Relaxed structures from a DFT study of Ru(cyclo[CCHCHCHCHCH])(chd) adsorbed on Ru(10-11)

They can include metastable forms and reference structures, such as a clean host or a free molecule. Learned potentials proposed many of the starting structures, and made any amorphous part.

A slab (C12H13Ru97), relaxed in rev-vdW-DF2 with the first 48 atoms held:
122
Lattice="12.7002 0 0 -2.2867 12.4927 0 0 0 25" pbc="T T F"
Ru -0.196 1.928 6
Ru 6.154 1.928 6
Ru 1.54 4.01 6
Ru 7.89 4.01 6
Ru 3.275 6.092 6
Ru 9.625 6.092 6
Ru -1.339 8.174 6
Ru 5.011 8.174 6
Ru 0.396 10.256 6
Ru 6.746 10.256 6
Ru 2.132 12.338 6
Ru 8.482 12.338 6
Ru 2.401 1.528 6.343
Ru 8.751 1.528 6.343
Ru 4.136 3.61 6.343
Ru 10.486 3.61 6.343
Ru -0.478 5.692 6.343
Ru 5.872 5.692 6.343
Ru 1.257 7.774 6.343
Ru 7.607 7.774 6.343
Ru 2.993 9.856 6.343
Ru 9.343 9.856 6.343
Ru -1.622 11.938 6.343
Ru 4.728 11.938 6.343
Ru 4.419 1.61 8.058
Ru 10.769 1.61 8.058
Ru -0.196 3.692 8.058
Ru 6.154 3.692 8.058
Ru 1.54 5.774 8.058
Ru 7.89 5.774 8.058
Ru 3.275 7.856 8.058
Ru 9.625 7.856 8.058
Ru -1.339 9.939 8.058
Ru 5.011 9.939 8.058
Ru 0.396 12.021 8.058
Ru 6.746 12.021 8.058
Ru 0.665 1.21 8.401
Ru 7.015 1.21 8.401
Ru 2.401 3.292 8.401
Ru 8.751 3.292 8.401
Ru 4.136 5.374 8.401
Ru 10.486 5.374 8.401
Ru -0.478 7.456 8.401
Ru 5.872 7.456 8.401
Ru 1.257 9.539 8.401
Ru 7.607 9.539 8.401
Ru 2.993 11.621 8.401
Ru 9.343 11.621 8.401
Ru 2.673 1.294 10.146
Ru 9.023 1.299 10.147
Ru 4.407 3.382 10.143
Ru 6.15 5.462 10.141
Ru 1.53 7.554 10.146
Ru 3.273 9.626 10.144
Ru 9.625 9.628 10.131
Ru -1.341 11.713 10.15
Ru 10.77 3.38 10.15
Ru -0.204 5.459 10.158
Ru 7.875 7.545 10.168
Ru 5.003 11.707 10.156
Ru 5.279 0.897 10.477
Ru 11.622 0.895 10.477
Ru 0.66 2.979 10.477
Ru 7.003 2.999 10.482
Ru 2.393 5.064 10.478
Ru 8.742 5.066 10.471
Ru 4.153 7.149 10.489
Ru 10.468 7.152 10.473
Ru -0.486 9.226 10.476
Ru 5.874 9.22 10.537
Ru 1.253 11.309 10.474
Ru 7.601 11.306 10.487
Ru 0.966 0.956 12.144
Ru 7.319 0.987 12.121
Ru 2.691 3.035 12.133
Ru 9.069 3.023 12.13
Ru 4.388 5.102 12.134
Ru 10.813 5.116 12.127
Ru -0.184 7.203 12.141
Ru 1.54 9.291 12.14
Ru 3.283 11.361 12.14
Ru 9.647 11.379 12.142
Ru 6.227 7.196 12.247
Ru 7.927 9.32 12.18
Ru 3.531 0.574 12.422
Ru 9.899 0.599 12.411
Ru 5.233 2.623 12.408
Ru 11.638 2.658 12.428
Ru 0.666 4.742 12.436
Ru 2.374 6.828 12.413
Ru 10.504 8.953 12.407
Ru -0.487 10.993 12.429
Ru 7.013 4.603 12.541
Ru 8.867 6.827 12.52
Ru 4.052 8.84 12.466
Ru 5.921 11.032 12.529
Ru 5.939 9.009 14.138
C 6.81 7.142 14.326
C 8.152 4.576 14.496
C 8.937 5.81 14.533
C 6.074 5.903 14.466
H 5.854 12.033 14.463
H 4.99 5.94 14.622
C 8.263 7.072 14.564
C 6.735 4.644 14.681
H 3.386 11.577 14.676
H 8.665 3.643 14.753
H 9.964 5.742 14.905
C 5.478 11.074 14.911
H 8.759 7.939 15.008
H 6.172 3.793 15.072
H 2.812 9.386 15.167
C 4.059 11.151 15.45
C 6.472 10.4 15.72
H 7.501 10.754 15.807
C 3.566 9.761 15.883
C 4.705 8.77 15.959
H 4.423 7.744 16.216
C 6.028 9.187 16.315
H 4.036 11.861 16.297
H 6.718 8.544 16.865
H 3.058 9.814 16.865

A slab (C12H13Ru97), relaxed in rev-vdW-DF2 with the first 48 atoms held:
122
Lattice="12.7002 0 0 -2.2867 12.4927 0 0 0 25" pbc="T T F"
Ru -0.196 1.928 6
Ru 6.154 1.928 6
Ru 1.54 4.01 6
Ru 7.89 4.01 6
Ru 3.275 6.092 6
Ru 9.625 6.092 6
Ru -1.339 8.174 6
Ru 5.011 8.174 6
Ru 0.396 10.256 6
Ru 6.746 10.256 6
Ru 2.132 12.338 6
Ru 8.482 12.338 6
Ru 2.401 1.528 6.343
Ru 8.751 1.528 6.343
Ru 4.136 3.61 6.343
Ru 10.486 3.61 6.343
Ru -0.478 5.692 6.343
Ru 5.872 5.692 6.343
Ru 1.257 7.774 6.343
Ru 7.607 7.774 6.343
Ru 2.993 9.856 6.343
Ru 9.343 9.856 6.343
Ru -1.622 11.938 6.343
Ru 4.728 11.938 6.343
Ru 4.419 1.61 8.058
Ru 10.769 1.61 8.058
Ru -0.196 3.692 8.058
Ru 6.154 3.692 8.058
Ru 1.54 5.774 8.058
Ru 7.89 5.774 8.058
Ru 3.275 7.856 8.058
Ru 9.625 7.856 8.058
Ru -1.339 9.939 8.058
Ru 5.011 9.939 8.058
Ru 0.396 12.021 8.058
Ru 6.746 12.021 8.058
Ru 0.665 1.21 8.401
Ru 7.015 1.21 8.401
Ru 2.401 3.292 8.401
Ru 8.751 3.292 8.401
Ru 4.136 5.374 8.401
Ru 10.486 5.374 8.401
Ru -0.478 7.456 8.401
Ru 5.872 7.456 8.401
Ru 1.257 9.539 8.401
Ru 7.607 9.539 8.401
Ru 2.993 11.621 8.401
Ru 9.343 11.621 8.401
Ru 2.678 1.298 10.144
Ru 9.025 1.306 10.149
Ru 6.155 5.45 10.128
Ru 1.528 7.547 10.15
Ru 9.626 9.628 10.129
Ru -1.346 11.711 10.144
Ru 4.409 3.378 10.151
Ru 10.764 3.38 10.152
Ru -0.211 5.458 10.152
Ru 7.877 7.549 10.163
Ru 3.258 9.627 10.158
Ru 5.013 11.702 10.154
Ru 5.277 0.878 10.49
Ru 11.627 0.895 10.475
Ru 0.664 2.976 10.478
Ru 7.009 2.984 10.48
Ru 2.397 5.071 10.487
Ru 8.742 5.07 10.482
Ru 4.134 7.136 10.471
Ru 10.466 7.143 10.485
Ru -0.479 9.228 10.49
Ru 5.851 9.229 10.482
Ru 1.259 11.303 10.49
Ru 7.599 11.295 10.478
Ru 0.959 0.972 12.148
Ru 7.333 0.991 12.13
Ru 2.706 3.047 12.15
Ru 9.05 3.05 12.149
Ru 4.454 5.121 12.138
Ru 10.786 5.112 12.149
Ru -0.211 7.185 12.132
Ru 9.643 11.373 12.143
Ru 6.166 7.224 12.192
Ru 1.501 9.251 12.206
Ru 7.888 9.299 12.164
Ru 3.343 11.385 12.208
Ru 3.535 0.619 12.437
Ru 9.899 0.603 12.412
Ru 5.279 2.681 12.425
Ru 11.624 2.662 12.429
Ru 0.648 4.732 12.422
Ru 7.003 4.757 12.421
Ru 2.381 6.748 12.412
Ru 8.752 6.816 12.439
Ru 10.458 8.906 12.418
Ru -0.522 11.011 12.446
Ru 4.117 8.815 12.516
Ru 5.986 11.049 12.464
C 1.219 10.4 14.14
Ru 6.037 9.039 14.185
C 2.221 11.475 14.168
C 3.624 11.141 14.339
C 1.643 9.038 14.372
C 4.072 9.741 14.424
C 3.066 8.719 14.531
H 0.198 10.664 14.51
H 1.889 12.459 14.562
H 9.774 9.077 14.709
H 8.677 11.111 14.669
H 4.282 11.92 14.739
H 0.915 8.332 14.778
H 8.284 7.086 14.919
H 3.309 7.757 14.993
C 7.927 8.079 15.233
C 8.99 9.121 15.5
C 8.393 10.53 15.573
C 6.889 10.489 15.671
H 6.396 11.465 15.713
C 6.752 8.102 16.028
H 6.218 7.194 16.321
C 6.225 9.399 16.315
H 9.504 8.858 16.444
H 8.806 11.092 16.433
H 5.305 9.518 16.889

A slab (C12H13Ru97), relaxed in rev-vdW-DF2 with the first 48 atoms held:
122
Lattice="12.7002 0 0 -2.2867 12.4927 0 0 0 25" pbc="T T F"
Ru -0.196 1.928 6
Ru 6.154 1.928 6
Ru 1.54 4.01 6
Ru 7.89 4.01 6
Ru 3.275 6.092 6
Ru 9.625 6.092 6
Ru -1.339 8.174 6
Ru 5.011 8.174 6
Ru 0.396 10.256 6
Ru 6.746 10.256 6
Ru 2.132 12.338 6
Ru 8.482 12.338 6
Ru 2.401 1.528 6.343
Ru 8.751 1.528 6.343
Ru 4.136 3.61 6.343
Ru 10.486 3.61 6.343
Ru -0.478 5.692 6.343
Ru 5.872 5.692 6.343
Ru 1.257 7.774 6.343
Ru 7.607 7.774 6.343
Ru 2.993 9.856 6.343
Ru 9.343 9.856 6.343
Ru -1.622 11.938 6.343
Ru 4.728 11.938 6.343
Ru 4.419 1.61 8.058
Ru 10.769 1.61 8.058
Ru -0.196 3.692 8.058
Ru 6.154 3.692 8.058
Ru 1.54 5.774 8.058
Ru 7.89 5.774 8.058
Ru 3.275 7.856 8.058
Ru 9.625 7.856 8.058
Ru -1.339 9.939 8.058
Ru 5.011 9.939 8.058
Ru 0.396 12.021 8.058
Ru 6.746 12.021 8.058
Ru 0.665 1.21 8.401
Ru 7.015 1.21 8.401
Ru 2.401 3.292 8.401
Ru 8.751 3.292 8.401
Ru 4.136 5.374 8.401
Ru 10.486 5.374 8.401
Ru -0.478 7.456 8.401
Ru 5.872 7.456 8.401
Ru 1.257 9.539 8.401
Ru 7.607 9.539 8.401
Ru 2.993 11.621 8.401
Ru 9.343 11.621 8.401
Ru 4.412 3.376 10.133
Ru -0.203 5.465 10.148
Ru 7.882 7.543 10.143
Ru 1.526 7.55 10.14
Ru 3.272 9.623 10.138
Ru 9.615 9.631 10.144
Ru -1.342 11.711 10.148
Ru 4.994 11.709 10.147
Ru 2.673 1.295 10.15
Ru 9.029 1.299 10.159
Ru 10.763 3.373 10.151
Ru 6.144 5.469 10.168
Ru 5.272 0.898 10.476
Ru 11.626 0.897 10.477
Ru 0.662 2.984 10.479
Ru 6.998 2.989 10.471
Ru 2.402 5.077 10.498
Ru 8.739 5.065 10.47
Ru 4.141 7.141 10.534
Ru 10.458 7.146 10.48
Ru -0.484 9.22 10.474
Ru 5.866 9.203 10.5
Ru 1.251 11.309 10.472
Ru 7.598 11.308 10.479
Ru 0.969 0.957 12.145
Ru 7.316 0.964 12.14
Ru 2.695 3.041 12.141
Ru 9.064 3.016 12.127
Ru 10.808 5.113 12.13
Ru -0.199 7.195 12.12
Ru 1.568 9.306 12.123
Ru 7.924 9.339 12.137
Ru 3.29 11.38 12.14
Ru 9.651 11.382 12.133
Ru 4.406 5.099 12.19
Ru 6.185 7.155 12.253
Ru 3.535 0.581 12.429
Ru 9.892 0.573 12.435
Ru 5.236 2.628 12.408
Ru 11.627 2.647 12.427
Ru 0.642 4.723 12.416
Ru 10.513 8.953 12.408
Ru -0.476 10.994 12.426
Ru 5.86 11.007 12.416
Ru 7.032 4.62 12.512
Ru 2.374 6.769 12.524
Ru 8.882 6.849 12.538
Ru 4.168 8.977 12.469
Ru 4.369 7.074 14.192
H 1.288 7.343 14.247
C 6.359 6.556 14.316
C 8.075 4.724 14.516
C 9.136 5.73 14.482
C 7.434 7.518 14.463
C 6.708 5.143 14.556
H 7.19 8.572 14.633
H 10.15 5.404 14.739
C 8.796 7.107 14.677
C 2.189 6.985 14.836
H 8.336 3.726 14.882
H 5.958 4.485 15
H 1.429 4.972 15.084
H 9.522 7.82 15.073
H 2.674 9.122 15.239
C 2.923 8.077 15.43
H 3.622 4.39 15.648
C 1.929 5.754 15.684
C 3.249 5.227 16.264
C 4.302 6.31 16.324
C 4.01 7.696 16.275
H 1.231 6.029 16.496
H 4.675 8.445 16.709
H 5.253 6.021 16.781
H 3.095 4.811 17.279

A slab (C12H13Ru97), relaxed in rev-vdW-DF2 with the first 48 atoms held:
122
Lattice="12.7002 0 0 -2.2867 12.4927 0 0 0 25" pbc="T T F"
Ru -0.196 1.928 6
Ru 6.154 1.928 6
Ru 1.54 4.01 6
Ru 7.89 4.01 6
Ru 3.275 6.092 6
Ru 9.625 6.092 6
Ru -1.339 8.174 6
Ru 5.011 8.174 6
Ru 0.396 10.256 6
Ru 6.746 10.256 6
Ru 2.132 12.338 6
Ru 8.482 12.338 6
Ru 2.401 1.528 6.343
Ru 8.751 1.528 6.343
Ru 4.136 3.61 6.343
Ru 10.486 3.61 6.343
Ru -0.478 5.692 6.343
Ru 5.872 5.692 6.343
Ru 1.257 7.774 6.343
Ru 7.607 7.774 6.343
Ru 2.993 9.856 6.343
Ru 9.343 9.856 6.343
Ru -1.622 11.938 6.343
Ru 4.728 11.938 6.343
Ru 4.419 1.61 8.058
Ru 10.769 1.61 8.058
Ru -0.196 3.692 8.058
Ru 6.154 3.692 8.058
Ru 1.54 5.774 8.058
Ru 7.89 5.774 8.058
Ru 3.275 7.856 8.058
Ru 9.625 7.856 8.058
Ru -1.339 9.939 8.058
Ru 5.011 9.939 8.058
Ru 0.396 12.021 8.058
Ru 6.746 12.021 8.058
Ru 0.665 1.21 8.401
Ru 7.015 1.21 8.401
Ru 2.401 3.292 8.401
Ru 8.751 3.292 8.401
Ru 4.136 5.374 8.401
Ru 10.486 5.374 8.401
Ru -0.478 7.456 8.401
Ru 5.872 7.456 8.401
Ru 1.257 9.539 8.401
Ru 7.607 9.539 8.401
Ru 2.993 11.621 8.401
Ru 9.343 11.621 8.401
Ru 9.032 1.302 10.15
Ru 4.408 3.382 10.146
Ru 10.759 3.376 10.146
Ru -0.208 5.464 10.143
Ru 1.536 7.544 10.14
Ru 9.616 9.636 10.146
Ru -1.341 11.709 10.144
Ru 5.011 11.71 10.131
Ru 2.675 1.297 10.156
Ru 6.155 5.462 10.15
Ru 7.882 7.541 10.158
Ru 3.261 9.627 10.168
Ru 5.273 0.896 10.486
Ru 11.625 0.899 10.474
Ru 0.665 2.979 10.477
Ru 7.008 2.977 10.477
Ru 2.389 5.081 10.482
Ru 8.746 5.061 10.477
Ru 4.127 7.148 10.471
Ru 10.479 7.147 10.478
Ru -0.461 9.232 10.49
Ru 5.853 9.234 10.473
Ru 1.259 11.302 10.537
Ru 7.6 11.308 10.476
Ru 0.955 0.951 12.14
Ru 7.319 0.968 12.141
Ru 9.052 3.038 12.144
Ru 2.705 3.07 12.121
Ru 4.455 5.106 12.13
Ru 10.777 5.117 12.133
Ru -0.227 7.184 12.134
Ru 6.198 7.198 12.127
Ru 7.902 9.285 12.141
Ru 9.626 11.373 12.14
Ru 1.612 9.278 12.248
Ru 3.313 11.402 12.18
Ru 9.886 0.583 12.429
Ru 5.285 2.682 12.411
Ru 11.617 2.656 12.422
Ru 0.619 4.705 12.408
Ru 7.024 4.74 12.427
Ru 8.752 6.824 12.436
Ru 10.46 8.911 12.413
Ru 5.89 11.035 12.407
Ru 3.593 0.621 12.528
Ru 2.397 6.686 12.54
Ru 4.253 8.909 12.519
Ru -0.561 10.922 12.467
Ru 1.332 11.09 14.139
C 2.2 9.222 14.327
H 3.521 1.625 14.443
C 3.542 6.656 14.493
C 4.327 7.889 14.53
C 1.465 7.983 14.467
H 0.38 8.022 14.624
C 3.654 9.152 14.564
H 1.057 1.151 14.68
H 4.055 5.722 14.748
C 2.125 6.724 14.681
C 3.155 0.665 14.901
H 5.354 7.821 14.902
H 4.151 10.019 15.007
H 1.562 5.874 15.072
H -1.785 11.454 15.198
C 1.74 0.738 15.451
C 4.161 0.003 15.704
H 5.189 0.365 15.778
C -1.026 11.841 15.902
C 0.121 10.858 15.975
H -0.152 9.832 16.242
H 1.719 1.456 16.293
C 1.445 11.285 16.313
H 2.145 10.65 16.86
H -1.523 11.898 16.889
